Relaxed structures from a DFT study of V on Al's site at the antiphase boundary on (110) in RuAl (Pm-3m)

They can include metastable forms and reference structures, such as a clean host or a free molecule. Learned potentials proposed many of the starting structures, and made any amorphous part.

A guest at one site (Al65Ru66V), relaxed in r2SCAN:
132
Lattice="0 8.4377 0 -8.9495 0 0 -1.4916 0.5593 23.3739" pbc="T T T"
Ru -8.939 1.82 0.945
Ru -5.959 1.819 0.946
Ru -2.974 1.82 0.946
Al -7.449 3.93 0.946
Al -4.469 3.929 0.946
Al -1.481 3.93 0.946
Ru -8.94 6.037 0.947
Ru -5.957 6.038 0.947
Ru -2.975 6.037 0.949
Al -7.45 8.148 0.944
Al -4.47 8.149 0.94
Al -1.479 8.148 0.94
Ru -8.94 8.158 3.049
Ru -5.955 8.158 3.049
Ru -2.973 8.157 3.04
Al -7.448 1.831 3.064
Al -4.467 1.831 3.057
Al -1.479 1.831 3.057
Ru -8.938 3.94 3.054
Ru -5.955 3.94 3.055
Ru -2.973 3.94 3.052
Al -7.448 6.049 3.066
Al -4.468 6.048 3.063
Al -1.479 6.048 3.063
Al -4.452 8.163 5.149
Al -1.495 8.163 5.149
Ru -8.942 1.832 5.171
Ru -5.953 1.831 5.171
Ru -2.972 1.841 5.155
Al -7.448 3.947 5.169
Al -4.469 3.946 5.17
Al -1.477 3.947 5.169
Ru -8.939 6.063 5.177
Ru -5.955 6.063 5.177
Ru -2.973 6.054 5.163
Al -7.449 8.165 5.155
Al -4.452 1.834 7.245
Al -1.495 1.833 7.246
Al -7.45 1.855 7.237
Ru -8.945 3.94 7.309
Ru -5.953 3.941 7.309
Ru -2.973 3.945 7.286
Al -7.45 6.034 7.26
Al -4.464 6.053 7.258
Al -1.484 6.052 7.258
Ru -8.921 8.167 7.312
Ru -5.978 8.168 7.312
Ru -2.974 8.156 7.284
Al -7.447 3.987 9.336
Al -4.447 3.988 9.33
Al -1.499 3.985 9.33
V -7.446 8.223 9.286
Al -4.453 8.194 9.335
Al -1.491 8.196 9.336
Ru -8.93 1.83 9.449
Ru -5.962 1.829 9.448
Ru -2.973 1.849 9.466
Ru -8.922 6.112 9.482
Ru -5.975 6.113 9.482
Ru -2.971 6.081 9.476
Ru -7.454 2.326 11.555
Ru -4.482 2.34 11.554
Ru -1.479 2.339 11.554
Ru -7.454 6.559 11.6
Ru -4.468 6.551 11.579
Ru -1.492 6.551 11.579
Al -8.94 4.438 11.734
Al -5.97 4.438 11.733
Al -2.979 4.432 11.733
Al -8.936 8.642 11.713
Al -5.972 8.642 11.714
Al -2.98 8.66 11.736
Al -8.943 2.351 13.784
Al -5.963 2.351 13.785
Al -2.978 2.352 13.783
Ru -7.453 4.456 13.771
Ru -4.471 4.46 13.764
Ru -1.487 4.46 13.765
Al -8.949 6.571 13.802
Al -5.958 6.571 13.802
Al -2.977 6.574 13.797
Ru -7.453 8.681 13.767
Ru -4.474 8.682 13.759
Ru -1.481 8.682 13.759
Ru -7.453 2.354 15.886
Ru -4.471 2.351 15.883
Ru -1.487 2.351 15.882
Al -8.949 4.463 15.886
Al -5.958 4.464 15.885
Al -2.978 4.462 15.882
Ru -7.454 6.568 15.891
Ru -4.469 6.572 15.891
Ru -1.49 6.572 15.891
Al -8.944 8.682 15.883
Al -5.964 8.682 15.883
Al -2.978 8.684 15.878
Al -8.946 2.361 17.989
Al -5.961 2.361 17.99
Al -2.979 2.36 17.988
Ru -7.454 4.471 17.998
Ru -4.47 4.47 17.998
Ru -1.489 4.471 17.998
Al -8.946 6.58 17.993
Al -5.962 6.58 17.994
Al -2.979 6.581 17.995
Ru -7.454 8.691 17.998
Ru -4.471 8.69 17.996
Ru -1.488 8.69 17.997
Ru -7.453 2.37 20.102
Ru -4.47 2.37 20.103
Ru -1.487 2.37 20.102
Al -8.945 4.479 20.105
Al -5.96 4.479 20.106
Al -2.978 4.479 20.107
Ru -7.454 6.588 20.104
Ru -4.471 6.589 20.105
Ru -1.487 6.589 20.105
Al -8.945 8.697 20.104
Al -5.961 8.697 20.105
Al -2.978 8.697 20.105
Al -8.943 2.374 22.211
Al -5.959 2.374 22.211
Al -2.976 2.374 22.211
Ru -7.451 4.483 22.211
Ru -4.468 4.483 22.214
Ru -1.484 4.483 22.212
Al -8.943 6.593 22.214
Al -5.96 6.593 22.213
Al -2.976 6.593 22.213
Ru -7.452 8.702 22.21
Ru -4.468 8.702 22.212
Ru -1.484 8.702 22.21

A guest at one site (Al65Ru66V), relaxed in r2SCAN:
132
Lattice="0 8.4377 0 -8.9495 0 0 -1.4916 0.5593 23.3739" pbc="T T T"
Ru -8.941 1.814 0.942
Ru -5.955 1.814 0.942
Ru -2.973 1.814 0.931
Al -7.449 3.924 0.949
Al -4.467 3.926 0.946
Al -1.481 3.926 0.946
Ru -8.938 6.033 0.948
Ru -5.957 6.033 0.948
Ru -2.973 6.033 0.948
Al -7.449 8.145 0.948
Al -4.467 8.142 0.945
Al -1.482 8.142 0.945
Al -7.448 1.818 3.05
Al -4.45 1.818 3.039
Al -1.496 1.818 3.039
Ru -2.973 3.929 3.049
Ru -2.973 8.144 3.049
Ru -8.94 3.919 3.058
Ru -5.954 3.92 3.058
Al -7.448 6.037 3.062
Al -4.468 6.037 3.064
Al -1.478 6.037 3.063
Ru -8.94 8.153 3.057
Ru -5.954 8.153 3.057
Ru -8.932 1.819 5.177
Ru -5.965 1.819 5.175
Ru -2.973 1.82 5.169
Al -7.449 3.944 5.156
Al -4.46 3.929 5.163
Al -1.488 3.929 5.163
Ru -8.944 6.039 5.176
Ru -5.952 6.039 5.175
Ru -2.973 6.039 5.165
Al -7.448 8.128 5.155
Al -4.46 8.143 5.163
Al -1.488 8.143 5.163
V -7.45 1.814 7.172
Al -4.465 1.812 7.27
Al -1.485 1.812 7.271
Ru -8.932 3.91 7.282
Ru -5.967 3.91 7.282
Ru -2.976 3.917 7.286
Al -7.449 6.03 7.256
Al -4.45 6.032 7.259
Al -1.5 6.03 7.26
Ru -2.975 8.146 7.286
Ru -8.929 8.155 7.284
Ru -5.969 8.156 7.285
Al -7.448 3.948 9.325
Al -4.463 3.953 9.323
Al -1.482 3.953 9.323
Al -7.447 8.179 9.331
Al -4.461 8.174 9.324
Al -1.483 8.175 9.324
Ru -8.933 1.829 9.468
Ru -5.958 1.829 9.471
Ru -2.972 1.833 9.488
Ru -8.94 6.052 9.462
Ru -5.954 6.051 9.463
Ru -2.971 6.05 9.477
Ru -7.458 2.358 11.573
Ru -4.474 2.358 11.579
Ru -1.49 2.359 11.578
Ru -7.455 6.576 11.566
Ru -4.473 6.575 11.569
Ru -1.488 6.574 11.57
Al -8.946 4.454 11.732
Al -5.963 4.453 11.731
Al -2.979 4.454 11.734
Al -8.947 8.675 11.732
Al -5.963 8.675 11.733
Al -2.979 8.671 11.734
Al -8.944 2.379 13.796
Al -5.963 2.379 13.795
Al -2.977 2.379 13.793
Ru -7.452 4.488 13.767
Ru -4.47 4.488 13.767
Ru -1.486 4.488 13.769
Al -8.943 6.597 13.792
Al -5.962 6.598 13.79
Al -2.978 6.597 13.792
Ru -7.452 8.705 13.768
Ru -4.469 8.705 13.767
Ru -1.485 8.705 13.768
Ru -7.454 2.37 15.89
Ru -4.47 2.37 15.888
Ru -1.487 2.37 15.89
Al -8.945 4.482 15.884
Al -5.961 4.482 15.885
Al -2.979 4.482 15.885
Ru -7.453 6.589 15.889
Ru -4.471 6.59 15.887
Ru -1.487 6.589 15.889
Al -8.945 8.7 15.885
Al -5.961 8.701 15.885
Al -2.979 8.701 15.885
Al -8.946 2.373 17.993
Al -5.961 2.373 17.993
Al -2.979 2.374 17.992
Ru -7.455 4.484 17.998
Ru -4.471 4.483 17.998
Ru -1.487 4.484 17.998
Al -8.945 6.593 17.993
Al -5.961 6.592 17.994
Al -2.98 6.592 17.994
Ru -7.455 8.702 17.999
Ru -4.471 8.702 17.998
Ru -1.488 8.702 17.999
Ru -7.454 2.377 20.102
Ru -4.47 2.378 20.102
Ru -1.487 2.377 20.102
Al -8.944 4.485 20.106
Al -5.961 4.485 20.105
Al -2.978 4.485 20.105
Ru -7.454 6.597 20.105
Ru -4.471 6.596 20.107
Ru -1.487 6.596 20.105
Al -8.944 8.705 20.106
Al -5.961 8.705 20.105
Al -2.978 8.705 20.105
Al -8.943 2.375 22.21
Al -5.963 2.375 22.205
Al -2.972 2.375 22.205
Ru -7.451 4.485 22.211
Ru -4.468 4.484 22.212
Ru -1.484 4.485 22.211
Al -8.943 6.594 22.213
Al -5.96 6.594 22.216
Al -2.975 6.593 22.215
Ru -7.451 8.702 22.212
Ru -4.468 8.703 22.212
Ru -1.485 8.702 22.211

A guest at one site (Al65Ru66V), relaxed in r2SCAN:
132
Lattice="0 8.4377 0 -8.9495 0 0 -1.4916 0.5593 23.3739" pbc="T T T"
Ru -2.975 1.814 0.944
Al -7.45 3.923 0.949
Al -4.468 3.924 0.948
Al -1.48 3.923 0.948
Ru -2.974 6.03 0.944
Al -7.45 8.142 0.941
Al -4.458 8.142 0.931
Al -1.492 8.142 0.93
Ru -8.941 1.808 0.951
Ru -5.955 1.808 0.95
Ru -8.942 6.036 0.951
Ru -5.956 6.036 0.95
Ru -2.972 8.145 3.05
Al -7.449 1.826 3.053
Al -4.461 1.817 3.057
Al -1.487 1.818 3.057
Ru -8.943 3.926 3.064
Ru -5.953 3.926 3.062
Ru -2.973 3.926 3.05
Al -7.449 6.027 3.052
Al -4.461 6.035 3.056
Al -1.486 6.034 3.056
Ru -8.933 8.144 3.062
Ru -5.965 8.145 3.062
V -7.449 8.145 5.139
Ru -8.931 1.803 5.163
Ru -5.964 1.803 5.163
Ru -2.974 1.812 5.165
Al -7.448 3.925 5.162
Al -4.449 3.926 5.164
Al -1.499 3.925 5.164
Ru -2.974 6.045 5.165
Ru -8.931 6.052 5.163
Ru -5.965 6.053 5.163
Al -4.465 8.145 5.164
Al -1.483 8.145 5.164
Al -7.449 1.817 7.262
Al -4.464 1.813 7.26
Al -1.486 1.814 7.26
Ru -8.941 3.922 7.269
Ru -5.957 3.922 7.269
Ru -2.975 3.922 7.283
Al -7.449 6.027 7.262
Al -4.465 6.028 7.259
Al -1.485 6.027 7.259
Ru -8.935 8.142 7.27
Ru -5.964 8.142 7.27
Ru -2.975 8.139 7.286
Al -7.447 3.953 9.312
Al -4.47 3.953 9.313
Al -1.477 3.954 9.313
Al -7.448 8.172 9.321
Al -4.457 8.173 9.332
Al -1.489 8.173 9.333
Ru -8.938 1.825 9.473
Ru -5.955 1.824 9.473
Ru -2.971 1.834 9.477
Ru -2.973 6.047 9.477
Ru -8.939 6.055 9.472
Ru -5.956 6.056 9.472
Ru -7.454 2.359 11.572
Ru -4.471 2.359 11.574
Ru -1.488 2.358 11.573
Ru -7.454 6.575 11.573
Ru -4.472 6.578 11.575
Ru -1.488 6.579 11.574
Al -8.946 4.455 11.732
Al -5.962 4.454 11.732
Al -2.979 4.454 11.73
Al -8.945 8.674 11.734
Al -5.963 8.674 11.734
Al -2.979 8.675 11.738
Al -8.943 2.381 13.791
Al -5.961 2.381 13.792
Al -2.977 2.38 13.792
Ru -7.452 4.489 13.769
Ru -4.468 4.488 13.768
Ru -1.486 4.488 13.768
Al -8.944 6.599 13.792
Al -5.961 6.599 13.793
Al -2.977 6.599 13.793
Ru -7.452 8.707 13.769
Ru -4.469 8.708 13.771
Ru -1.484 8.708 13.771
Ru -7.453 2.372 15.888
Ru -4.47 2.372 15.888
Ru -1.486 2.372 15.888
Al -8.945 4.484 15.885
Al -5.96 4.484 15.886
Al -2.979 4.484 15.887
Ru -7.454 6.591 15.889
Ru -4.47 6.591 15.889
Ru -1.487 6.59 15.888
Al -8.945 8.702 15.887
Al -5.961 8.703 15.886
Al -2.977 8.703 15.887
Al -8.945 2.373 17.992
Al -5.962 2.374 17.992
Al -2.978 2.375 17.992
Ru -7.455 4.484 17.999
Ru -4.471 4.484 18.001
Ru -1.487 4.484 17.999
Al -8.945 6.594 17.993
Al -5.962 6.593 17.993
Al -2.979 6.593 17.993
Ru -7.454 8.703 17.998
Ru -4.47 8.703 17.998
Ru -1.487 8.703 17.999
Ru -7.454 2.377 20.104
Ru -4.47 2.378 20.104
Ru -1.486 2.377 20.104
Al -8.944 4.486 20.106
Al -5.962 4.486 20.108
Al -2.976 4.486 20.108
Ru -7.454 6.596 20.104
Ru -4.47 6.596 20.105
Ru -1.487 6.596 20.104
Al -8.944 8.705 20.104
Al -5.964 8.705 20.101
Al -2.975 8.704 20.102
Al -8.943 2.373 22.217
Al -5.96 2.376 22.212
Al -2.975 2.376 22.213
Ru -7.453 4.484 22.213
Ru -4.468 4.484 22.212
Ru -1.483 4.483 22.212
Al -8.943 6.594 22.216
Al -5.961 6.592 22.213
Al -2.975 6.592 22.213
Ru -7.45 8.703 22.209
Ru -4.468 8.703 22.201
Ru -1.485 8.703 22.208

A guest at one site (Al65Ru66V), relaxed in r2SCAN:
132
Lattice="0 8.4377 0 -8.9495 0 0 -1.4916 0.5593 23.3739" pbc="T T T"
Ru -8.933 1.8 0.946
Ru -5.964 1.799 0.945
Ru -2.974 1.808 0.946
Al -7.449 3.924 0.944
Al -4.451 3.924 0.944
Al -1.498 3.924 0.944
Ru -8.933 6.046 0.946
Ru -5.964 6.045 0.945
Ru -2.974 6.036 0.946
V -7.448 8.143 0.946
Al -4.464 8.142 0.944
Al -1.485 8.143 0.942
Ru -8.941 3.923 3.041
Ru -5.954 3.923 3.04
Ru -8.932 8.142 3.037
Ru -5.962 8.142 3.04
Al -7.448 1.821 3.06
Al -4.462 1.816 3.059
Al -1.485 1.816 3.059
Ru -2.973 3.923 3.051
Al -7.448 6.026 3.06
Al -4.461 6.032 3.06
Al -1.485 6.032 3.059
Ru -2.972 8.142 3.052
Ru -8.94 1.812 5.157
Ru -5.956 1.811 5.157
Ru -2.973 1.817 5.164
Al -7.448 3.924 5.162
Al -4.468 3.924 5.16
Al -1.48 3.923 5.159
Ru -8.94 6.04 5.157
Ru -5.956 6.041 5.157
Ru -2.972 6.035 5.164
Al -7.449 8.143 5.165
Al -4.457 8.142 5.177
Al -1.489 8.142 5.176
Al -7.449 1.807 7.253
Al -4.467 1.808 7.257
Al -1.482 1.807 7.257
Ru -8.941 3.918 7.281
Ru -5.958 3.918 7.281
Ru -2.975 3.918 7.28
Al -7.449 6.026 7.253
Al -4.466 6.025 7.256
Al -1.483 6.025 7.257
Ru -8.941 8.137 7.285
Ru -5.958 8.137 7.285
Ru -2.975 8.137 7.291
Al -7.448 3.951 9.317
Al -4.465 3.952 9.316
Al -1.481 3.952 9.316
Al -7.448 8.171 9.32
Al -4.467 8.17 9.323
Al -1.479 8.17 9.324
Ru -8.938 1.829 9.476
Ru -5.955 1.828 9.476
Ru -2.972 1.829 9.476
Ru -8.938 6.047 9.476
Ru -5.956 6.048 9.476
Ru -2.972 6.047 9.476
Ru -7.454 2.362 11.574
Ru -4.471 2.362 11.573
Ru -1.487 2.361 11.573
Ru -7.455 6.581 11.573
Ru -4.472 6.58 11.573
Ru -1.488 6.581 11.573
Al -8.946 4.458 11.731
Al -5.963 4.458 11.732
Al -2.979 4.458 11.732
Al -8.945 8.677 11.732
Al -5.963 8.677 11.731
Al -2.979 8.677 11.732
Al -8.944 2.383 13.793
Al -5.961 2.383 13.792
Al -2.977 2.383 13.792
Ru -7.453 4.491 13.769
Ru -4.469 4.491 13.769
Ru -1.486 4.491 13.769
Al -8.944 6.602 13.792
Al -5.961 6.602 13.792
Al -2.977 6.602 13.792
Ru -7.453 8.71 13.768
Ru -4.469 8.71 13.767
Ru -1.485 8.71 13.768
Ru -7.454 2.374 15.888
Ru -4.471 2.374 15.889
Ru -1.487 2.374 15.888
Al -8.945 4.486 15.886
Al -5.962 4.486 15.888
Al -2.978 4.486 15.888
Ru -7.454 6.593 15.888
Ru -4.471 6.593 15.889
Ru -1.487 6.593 15.888
Al -8.945 8.705 15.885
Al -5.964 8.705 15.882
Al -2.976 8.705 15.882
Al -8.945 2.375 17.996
Al -5.963 2.377 17.993
Al -2.978 2.377 17.993
Ru -7.456 4.486 18.001
Ru -4.471 4.486 18
Ru -1.486 4.486 18.001
Al -8.945 6.596 17.996
Al -5.963 6.593 17.993
Al -2.978 6.593 17.993
Ru -7.454 8.705 17.997
Ru -4.471 8.705 17.99
Ru -1.488 8.705 17.997
Ru -7.454 2.374 20.108
Ru -4.471 2.38 20.101
Ru -1.487 2.374 20.108
Al -8.945 4.487 20.11
Al -5.963 4.486 20.11
Al -2.975 4.487 20.11
Ru -7.453 6.601 20.108
Ru -4.471 6.597 20.101
Ru -1.487 6.602 20.108
Al -8.944 8.706 20.105
Al -5.955 8.706 20.094
Al -2.985 8.705 20.093
Al -8.943 2.382 22.208
Al -5.956 2.376 22.21
Al -2.98 2.376 22.21
Ru -7.449 4.484 22.222
Ru -4.468 4.484 22.211
Ru -1.487 4.484 22.222
Al -8.943 6.586 22.208
Al -5.956 6.592 22.21
Al -2.98 6.592 22.21
Ru -7.459 8.703 22.225
Ru -4.468 8.703 22.209
Ru -1.478 8.703 22.223

A guest at one site (Al65Ru66V), relaxed in r2SCAN:
132
Lattice="0 8.4377 0 -8.9495 0 0 -1.4916 0.5593 23.3739" pbc="T T T"
Ru -8.931 1.814 0.932
Ru -5.965 1.814 0.934
Ru -2.973 1.812 0.947
Al -7.449 3.932 0.948
Al -4.462 3.925 0.946
Al -1.487 3.925 0.946
Ru -8.942 6.031 0.936
Ru -5.953 6.031 0.936
Ru -2.974 6.032 0.947
Al -7.449 8.135 0.947
Al -4.463 8.142 0.945
Al -1.484 8.142 0.946
Ru -8.94 3.92 3.047
Ru -5.956 3.919 3.047
Ru -8.939 8.147 3.046
Ru -5.956 8.147 3.046
Al -7.449 1.815 3.059
Al -4.457 1.815 3.069
Al -1.487 1.815 3.068
Ru -2.972 3.924 3.053
Al -7.447 6.034 3.054
Al -4.467 6.034 3.053
Al -1.48 6.034 3.053
Ru -2.972 8.143 3.053
Ru -8.941 1.818 5.164
Ru -5.955 1.818 5.164
Ru -2.973 1.817 5.169
Al -7.448 3.923 5.161
Al -4.466 3.926 5.164
Al -1.481 3.926 5.164
Ru -8.937 6.037 5.159
Ru -5.958 6.036 5.16
Ru -2.973 6.036 5.16
Al -7.448 8.146 5.161
Al -4.466 8.142 5.163
Al -1.481 8.142 5.164
Al -7.449 1.808 7.257
Al -4.468 1.808 7.261
Al -1.48 1.808 7.261
Ru -8.941 3.919 7.282
Ru -5.958 3.919 7.282
Ru -2.974 3.919 7.282
Al -7.448 6.027 7.257
Al -4.467 6.027 7.256
Al -1.482 6.027 7.255
Ru -8.94 8.138 7.282
Ru -5.957 8.138 7.282
Ru -2.974 8.138 7.282
Al -7.447 3.953 9.318
Al -4.464 3.953 9.318
Al -1.481 3.953 9.319
Al -7.447 8.172 9.319
Al -4.464 8.171 9.319
Al -1.481 8.171 9.319
Ru -8.938 1.83 9.476
Ru -5.955 1.83 9.476
Ru -2.972 1.83 9.476
Ru -8.937 6.05 9.475
Ru -5.955 6.049 9.476
Ru -2.971 6.048 9.475
Ru -7.455 2.36 11.574
Ru -4.472 2.361 11.574
Ru -1.489 2.361 11.574
Ru -7.456 6.578 11.574
Ru -4.473 6.58 11.575
Ru -1.489 6.579 11.574
Al -8.947 4.456 11.731
Al -5.963 4.457 11.731
Al -2.98 4.458 11.731
Al -8.946 8.675 11.731
Al -5.963 8.675 11.731
Al -2.98 8.675 11.732
Al -8.944 2.382 13.793
Al -5.963 2.382 13.789
Al -2.976 2.382 13.789
Ru -7.453 4.491 13.768
Ru -4.47 4.49 13.768
Ru -1.486 4.49 13.768
Al -8.945 6.601 13.793
Al -5.962 6.601 13.795
Al -2.977 6.601 13.794
Ru -7.453 8.709 13.768
Ru -4.47 8.709 13.768
Ru -1.486 8.71 13.768
Ru -7.452 2.373 15.886
Ru -4.471 2.373 15.881
Ru -1.488 2.373 15.886
Al -8.945 4.483 15.889
Al -5.963 4.486 15.886
Al -2.978 4.486 15.887
Ru -7.456 6.592 15.891
Ru -4.471 6.592 15.89
Ru -1.486 6.592 15.89
Al -8.945 8.706 15.889
Al -5.963 8.702 15.886
Al -2.978 8.702 15.886
Al -8.945 2.376 17.991
Al -5.956 2.376 17.982
Al -2.987 2.376 17.98
Ru -7.455 4.482 18.004
Ru -4.472 4.486 17.997
Ru -1.488 4.481 18.004
Al -8.947 6.595 17.996
Al -5.964 6.594 17.997
Al -2.977 6.594 17.997
Ru -7.454 8.708 18.003
Ru -4.472 8.704 17.996
Ru -1.488 8.709 18.003
Ru -7.463 2.377 20.117
Ru -4.471 2.378 20.103
Ru -1.479 2.377 20.115
Al -8.945 4.494 20.103
Al -5.959 4.487 20.104
Al -2.981 4.487 20.104
Ru -7.451 6.597 20.113
Ru -4.47 6.596 20.103
Ru -1.49 6.597 20.114
Al -8.945 8.697 20.102
Al -5.957 8.703 20.104
Al -2.982 8.704 20.104
V -8.942 2.375 22.212
Al -5.959 2.374 22.213
Al -2.977 2.375 22.211
Ru -7.458 4.471 22.212
Ru -4.469 4.478 22.211
Ru -1.477 4.471 22.213
Al -8.942 6.594 22.212
Al -5.944 6.594 22.212
Al -2.991 6.593 22.212
Ru -7.458 8.716 22.211
Ru -4.467 8.709 22.212
Ru -1.477 8.716 22.211
